Relaxed structures: P63/m Nb3Te4(11-20) on P-31m InSiTe3(0001)

2 cells of Nb3Te4(11-20) on 3 of InSiTe3(0001), with [0001] along [11-20]; the film is strained by −1.2% and −3.0% in the plane and +2.0% along its normal. The learned potential PET-MAD placed the film on the substrate, for up to three pairs of terminations. DFT then relaxed up to 6 Å on each side of the interface, with the rest of the substrate held and the rest of the film rigid, and the same atoms of each slab alone.

The interface (24 In, 36 Nb, 24 Si and 120 Te atoms), relaxed in r2SCAN+rVV10:
204
Lattice="7.0799 0 0 -3.54 18.3942 0 0 0 57.6" pbc="T T F"
Te 1.199 2.07 6.533
Te 4.736 4.049 6.53
Te 1.137 6.126 6.532
Te 4.739 8.202 6.533
Te 1.196 10.18 6.53
Te 4.677 12.258 6.532
Te 1.199 14.333 6.533
Te -2.344 16.312 6.53
Te 1.137 18.389 6.532
Si 3.537 6.126 7.271
Si -0.003 12.258 7.271
Si 3.537 18.389 7.271
In 3.541 2.046 8.422
In 0.002 4.087 8.422
In 0.001 8.178 8.422
In 3.542 10.218 8.422
In 3.541 14.309 8.422
In 0.002 16.35 8.422
Si 0 0 9.57
Si 3.54 6.132 9.57
Si 0 12.263 9.57
Te 2.398 0 10.311
Te 5.881 2.077 10.311
Te 2.341 4.055 10.311
Te -1.142 6.131 10.311
Te 2.341 8.208 10.311
Te -1.199 10.186 10.311
Te 2.398 12.263 10.311
Te -1.199 14.339 10.311
Te 2.341 16.317 10.311
Te 4.682 0 13.721
Te 1.199 2.077 13.721
Te 4.739 4.055 13.721
Te 1.142 6.131 13.721
Te 4.739 8.208 13.721
Te 1.199 10.186 13.721
Te 4.682 12.263 13.721
Te 1.199 14.339 13.721
Te -2.341 16.317 13.721
Si 0 0 14.464
Si 3.54 6.131 14.464
Si 0 12.263 14.464
In 3.54 2.044 15.619
In 0 4.088 15.619
In 0 8.175 15.619
In 3.54 10.219 15.619
In 3.54 14.307 15.619
In 0 16.35 15.619
Si 0 0 16.775
Si 3.54 6.131 16.775
Si 0 12.263 16.775
Te 2.398 0 17.517
Te 5.881 2.077 17.517
Te 2.341 4.055 17.517
Te -1.142 6.131 17.517
Te 2.341 8.208 17.517
Te -1.199 10.186 17.517
Te 2.398 12.263 17.517
Te -1.199 14.339 17.517
Te 2.341 16.317 17.517
Te 4.682 0 20.928
Te 1.199 2.077 20.928
Te 4.739 4.055 20.928
Te 1.142 6.131 20.928
Te 4.739 8.208 20.928
Te 1.199 10.186 20.928
Te 4.682 12.263 20.928
Te 1.199 14.339 20.928
Te -2.341 16.317 20.928
Si 0 0 21.67
Si 3.54 6.131 21.67
Si 0 12.263 21.67
In 3.54 2.044 22.825
In 0 4.088 22.825
In 0 8.175 22.825
In 3.54 10.219 22.825
In 3.54 14.307 22.825
In 0 16.35 22.825
Si 0 0 23.981
Si 3.54 6.131 23.981
Si 0 12.263 23.981
Te 2.398 0 24.723
Te 5.881 2.077 24.723
Te 2.341 4.055 24.723
Te -1.142 6.131 24.723
Te 2.341 8.208 24.723
Te -1.199 10.186 24.723
Te 2.398 12.263 24.723
Te -1.199 14.339 24.723
Te 2.341 16.317 24.723
Te 4.702 0.198 27.815
Te 1.216 2.125 27.994
Te -2.43 16.248 27.974
Te 4.707 4.077 28.126
Te 1.141 14.179 28.114
Te 1.123 6.14 28.158
Te 4.759 8.166 28.185
Te 1.215 10.163 28.319
Te 4.671 12.155 28.293
Si 0.001 0.031 28.618
Si 3.515 6.125 28.923
Si -0.016 12.194 29.098
In -0.007 16.586 29.507
In 3.479 2.074 29.974
In -0.021 4.065 29.997
In 3.43 14.182 30.046
In -0.003 8.099 30.137
In 3.625 10.065 30.152
Si 7.032 0.015 30.914
Si 3.517 6.087 31.234
Si -0.031 12.157 31.422
Te 2.126 16.377 31.462
Te -1.212 18.303 31.711
Te 5.843 1.997 31.838
Te 2.293 4.019 31.953
Te 5.921 6.018 31.958
Te 2.33 8.157 32.029
Te -1.201 10.047 32.099
Te -1.38 14.149 32.054
Te 2.329 12.425 32.252
Te 3.915 16.082 34.289
Te 0.467 15.704 34.477
Nb -1.742 13.764 34.978
Nb 2.53 13.78 35.106
Te 0.445 7.032 35.393
Te 3.974 6.7 35.534
Te 3.953 11.513 35.61
Te 0.361 11.992 35.629
Nb -1.341 17.084 36.189
Nb 2.184 17.098 36.222
Te 0.429 0.787 36.635
Te 3.96 0.768 36.66
Nb 3.965 9.065 36.82
Nb 0.434 9.353 36.808
Nb -1.231 7.119 37.622
Nb 2.105 7.114 37.628
Te -1.397 14.794 37.713
Te 2.18 4.055 37.752
Te 5.764 4.055 37.75
Te 2.248 14.812 37.772
Nb -3.074 16.932 38.405
Nb 0.384 16.862 38.393
Te -1.339 9.658 38.855
Te 2.197 9.657 38.863
Nb 0.428 2.448 39.219
Nb 3.972 2.482 39.205
Te 3.972 6.518 39.827
Te 2.216 0.29 39.901
Te 5.726 0.273 39.892
Te 0.428 6.52 39.88
Nb 2.198 4.354 40.537
Nb 5.738 4.354 40.537
Te 0.429 15.621 41.026
Te 3.969 15.621 41.026
Nb -1.341 8.077 41.469
Nb 2.199 8.077 41.469
Te 0.429 2.83 42.008
Te 3.969 2.83 42.008
Te 0.431 10.097 42.101
Te 3.971 10.097 42.101
Nb -3.108 18.221 42.143
Nb 0.432 18.221 42.143
Nb -1.34 16.143 43.111
Nb 2.2 16.143 43.111
Te 2.198 5.858 43.154
Te 5.738 5.858 43.154
Te -1.34 13.131 43.253
Te 2.2 13.131 43.253
Nb 0.427 7.879 43.79
Nb 3.967 7.879 43.79
Te 2.199 0.341 44.231
Te 5.739 0.341 44.231
Nb 0.432 11.604 44.724
Nb 3.972 11.604 44.724
Te -1.339 9.438 45.418
Te 2.201 9.438 45.418
Te 0.432 15.689 45.362
Te 3.972 15.689 45.362
Nb -1.341 13.532 46.057
Nb 2.199 13.532 46.057
Te 0.43 6.142 46.359
Te 3.97 6.142 46.359
Nb -1.341 17.416 46.844
Nb 2.199 17.416 46.844
Te 0.429 1.195 47.287
Te 3.969 1.195 47.287
Te 0.429 11.969 47.515
Te 3.969 11.969 47.515
Nb 0.431 8.688 47.592
Nb 3.971 8.688 47.592
Nb 2.2 6.643 48.395
Nb 5.74 6.643 48.395
Te -1.34 15.312 48.725
Te 2.2 15.312 48.725
Nb -3.112 17.431 49.072
Nb 0.428 17.431 49.072
Te 2.203 4.088 49.647
Te 5.743 4.088 49.647
Te -1.338 9.033 49.721
Te 2.202 9.033 49.721
Nb 0.435 1.987 49.884
Nb 3.975 1.987 49.884
Te 2.202 0.212 51.151
Te 5.742 0.212 51.151

The strained slab of P63/m Nb3Te4(11-20) alone (36 Nb and 48 Te atoms), relaxed in r2SCAN+rVV10:
84
Lattice="7.0799 0 0 -3.54 18.3942 0 0 0 30.24" pbc="T T F"
Te 3.976 15.701 6.614
Te 0.436 15.428 6.758
Te 0.435 11.854 7.65
Te 0.436 7.024 7.885
Nb -1.59 13.807 7.899
Nb 2.461 13.807 7.899
Te 3.976 6.762 8.038
Te 3.976 11.534 8.071
Nb -1.295 16.834 8.702
Nb 2.167 16.834 8.702
Te 0.436 0.54 9.024
Te 3.976 0.58 9.054
Nb 0.435 9.336 9.322
Nb 3.976 9.101 9.377
Nb -1.226 7.131 10.115
Nb 2.096 7.131 10.115
Te 2.187 4.002 10.255
Te 5.765 4.002 10.255
Te -1.324 14.653 10.481
Te 2.196 14.653 10.481
Nb -3.104 16.802 10.886
Nb 0.436 16.828 10.898
Te -1.324 9.654 11.395
Te 2.195 9.653 11.395
Nb 0.436 2.418 11.724
Nb 3.976 2.437 11.71
Te 3.975 6.487 12.328
Te 2.207 0.235 12.385
Te 5.746 0.235 12.385
Te 0.435 6.482 12.379
Nb 2.204 4.311 13.051
Nb 5.744 4.311 13.051
Te 0.435 15.579 13.54
Te 3.975 15.579 13.54
Nb -1.335 8.035 13.983
Nb 2.205 8.035 13.983
Te 0.435 2.788 14.521
Te 3.975 2.788 14.521
Te 0.437 10.055 14.615
Te 3.977 10.055 14.615
Nb -3.102 18.179 14.656
Nb 0.438 18.179 14.656
Nb -1.334 16.101 15.624
Nb 2.206 16.101 15.624
Te 2.204 5.816 15.668
Te 5.744 5.816 15.668
Te -1.334 13.089 15.766
Te 2.206 13.089 15.766
Nb 0.433 7.836 16.304
Nb 3.973 7.836 16.304
Te 2.205 0.299 16.745
Te 5.745 0.299 16.745
Nb 0.438 11.561 17.238
Nb 3.978 11.561 17.238
Te -1.333 9.395 17.931
Te 2.207 9.395 17.931
Te 0.438 15.646 17.875
Te 3.978 15.646 17.875
Nb -1.335 13.49 18.571
Nb 2.205 13.49 18.571
Te 0.436 6.1 18.872
Te 3.976 6.1 18.872
Nb -1.335 17.374 19.357
Nb 2.205 17.374 19.357
Te 0.435 1.152 19.8
Te 3.975 1.152 19.8
Te 0.435 11.926 20.029
Te 3.975 11.926 20.029
Nb 0.437 8.646 20.106
Nb 3.977 8.646 20.106
Nb 2.207 6.601 20.909
Nb 5.746 6.601 20.909
Te -1.334 15.27 21.238
Te 2.206 15.27 21.238
Nb -3.106 17.388 21.585
Nb 0.434 17.388 21.585
Te 2.209 4.046 22.161
Te 5.749 4.046 22.161
Te -1.332 8.991 22.234
Te 2.208 8.991 22.234
Nb 0.441 1.945 22.398
Nb 3.981 1.945 22.398
Te 2.208 0.17 23.664
Te 5.748 0.17 23.664
